Relaxed crystal structures

CmZnAsO (P4/nmm), relaxed in r2SCAN:
{"group": "P4/nmm", "origin": 2, "cell": {"a": 3.996, "c": 8.968}, "sites": [["Cm", "2c", 0.25, 0.25, 0.3684], ["Zn", "2a", 0.75, 0.25, 0], ["As", "2c", 0.25, 0.25, 0.8241], ["O", "2b", 0.75, 0.25, 0.5]]}

YZnAsO (P4/nmm), relaxed in r2SCAN:
{"group": "P4/nmm", "origin": 2, "cell": {"a": 3.938, "c": 8.88}, "sites": [["Y", "2c", 0.25, 0.25, 0.3782], ["Zn", "2a", 0.75, 0.25, 0], ["As", "2c", 0.25, 0.25, 0.8197], ["O", "2b", 0.75, 0.25, 0.5]]}

YZnAsO (R-3m), relaxed in r2SCAN:
{"group": "R-3m", "cell": {"a": 3.949, "c": 30.895}, "sites": [["Y", "6c", 0, 0, 0.3781], ["Zn", "6c", 0, 0, 0.1953], ["As", "6c", 0, 0, 0.1106], ["O", "6c", 0, 0, 0.3061]]}

Th2ZnAs2O2 (P-4m2), relaxed in r2SCAN:
{"group": "P-4m2", "cell": {"a": 3.954, "c": 8.588}, "sites": [["Th", "2g", 0, 0.5, 0.658], ["Zn", "1a", 0, 0, 0], ["As", "2g", 0, 0.5, 0.1764], ["O", "1c", 0.5, 0.5, 0.5], ["O", "1d", 0, 0, 0.5]]}

ZnSiAs2 (R3m), relaxed in r2SCAN:
{"group": "R3m", "cell": {"a": 3.956, "c": 19.28}, "sites": [["Zn", "3a", 0, 0, 0], ["As", "3a", 0, 0, 0.1315], ["Si", "3a", 0, 0, 0.5158], ["As", "3a", 0, 0, 0.6342]]}

ZnSi7AsP (R3m), relaxed in r2SCAN:
{"group": "R3m", "cell": {"a": 3.858, "c": 47.344}, "sites": [["Zn", "3a", 0, 0, 0], ["As", "3a", 0, 0, 0.0556], ["Si", "3a", 0, 0, 0.4097], ["Si", "3a", 0, 0, 0.4591], ["Si", "3a", 0, 0, 0.8086], ["Si", "3a", 0, 0, 0.8585], ["Si", "3a", 0, 0, 0.2083], ["Si", "3a", 0, 0, 0.258], ["Si", "3a", 0, 0, 0.6082], ["P", "3a", 0, 0, 0.6554]]}

Zn2Th5As2N6 (P-3m1), relaxed in r2SCAN:
{"group": "P-3m1", "cell": {"a": 3.969, "c": 19.766}, "sites": [["Th", "1a", 0, 0, 0], ["Th", "2d", "2/3", "1/3", 0.1505], ["Th", "2c", 0, 0, 0.3003], ["Zn", "2d", "2/3", "1/3", 0.4545], ["As", "2d", "1/3", "2/3", 0.4129], ["N", "2d", "1/3", "2/3", 0.0586], ["N", "2c", 0, 0, 0.1784], ["N", "2d", "2/3", "1/3", 0.2718]]}

CaZnSi5As (P-3m1), relaxed in r2SCAN:
{"group": "P-3m1", "cell": {"a": 3.921, "c": 25.007}, "sites": [["Ca", "2c", 0, 0, 0.3563], ["Zn", "2d", "2/3", "1/3", 0.4647], ["As", "2d", "1/3", "2/3", 0.4306], ["Si", "2d", "1/3", "2/3", 0.0152], ["Si", "2d", "1/3", "2/3", 0.1096], ["Si", "2c", 0, 0, 0.1397], ["Si", "2c", 0, 0, 0.2337], ["Si", "2d", "2/3", "1/3", 0.269]]}

Zn2Th5As2N6 (R-3m), relaxed in r2SCAN:
{"group": "R-3m", "cell": {"a": 3.975, "c": 61.076}, "sites": [["Th", "3a", 0, 0, 0], ["Th", "6c", 0, 0, 0.3819], ["Th", "6c", 0, 0, 0.097], ["Zn", "6c", 0, 0, 0.4765], ["As", "6c", 0, 0, 0.1986], ["N", "6c", 0, 0, 0.3144], ["N", "6c", 0, 0, 0.0576], ["N", "6c", 0, 0, 0.4212]]}

ZnGe5AsF (Imma), relaxed in r2SCAN:
{"group": "Imma", "cell": {"a": 3.977, "b": 4.093, "c": 41.495}, "sites": [["Ge", "4e", 0, 0.25, 0.0168], ["Ge", "4e", 0, 0.25, 0.4487], ["Ge", "4e", 0, 0.25, 0.5849], ["Ge", "4e", 0, 0.25, 0.8806], ["Ge", "4e", 0, 0.25, 0.1527], ["As", "4e", 0, 0.25, 0.3123], ["Zn", "4e", 0, 0.25, 0.7183], ["F", "4e", 0, 0.25, 0.7677]]}

ZnGe4AsF (Pmma), relaxed in r2SCAN:
{"group": "Pmma", "cell": {"a": 3.97, "b": 4.108, "c": 17.902}, "sites": [["Ge", "2e", 0.25, 0, 0.04], ["Ge", "2f", 0.25, 0.5, 0.1177], ["Ge", "2f", 0.25, 0.5, 0.8024], ["Ge", "2e", 0.25, 0, 0.7253], ["As", "2e", 0.25, 0, 0.356], ["Zn", "2f", 0.25, 0.5, 0.4263], ["F", "2f", 0.25, 0.5, 0.541]]}

ZnGe3AsF (Imma), relaxed in r2SCAN:
{"group": "Imma", "cell": {"a": 3.962, "b": 4.128, "c": 30.134}, "sites": [["Ge", "4e", 0, 0.25, 0.023], ["Ge", "4e", 0, 0.25, 0.4294], ["Ge", "4e", 0, 0.25, 0.6162], ["As", "4e", 0, 0.25, 0.8353], ["Zn", "4e", 0, 0.25, 0.2061], ["F", "4e", 0, 0.25, 0.2744]]}

ZnGe3AsF (Imma), relaxed in HSE06:
{"group": "Imma", "cell": {"a": 3.964, "b": 4.138, "c": 30.358}, "sites": [["Ge", "4e", 0, 0.25, 0.0228], ["Ge", "4e", 0, 0.25, 0.4298], ["Ge", "4e", 0, 0.25, 0.6155], ["As", "4e", 0, 0.25, 0.8364], ["Zn", "4e", 0, 0.25, 0.2059], ["F", "4e", 0, 0.25, 0.2743]]}
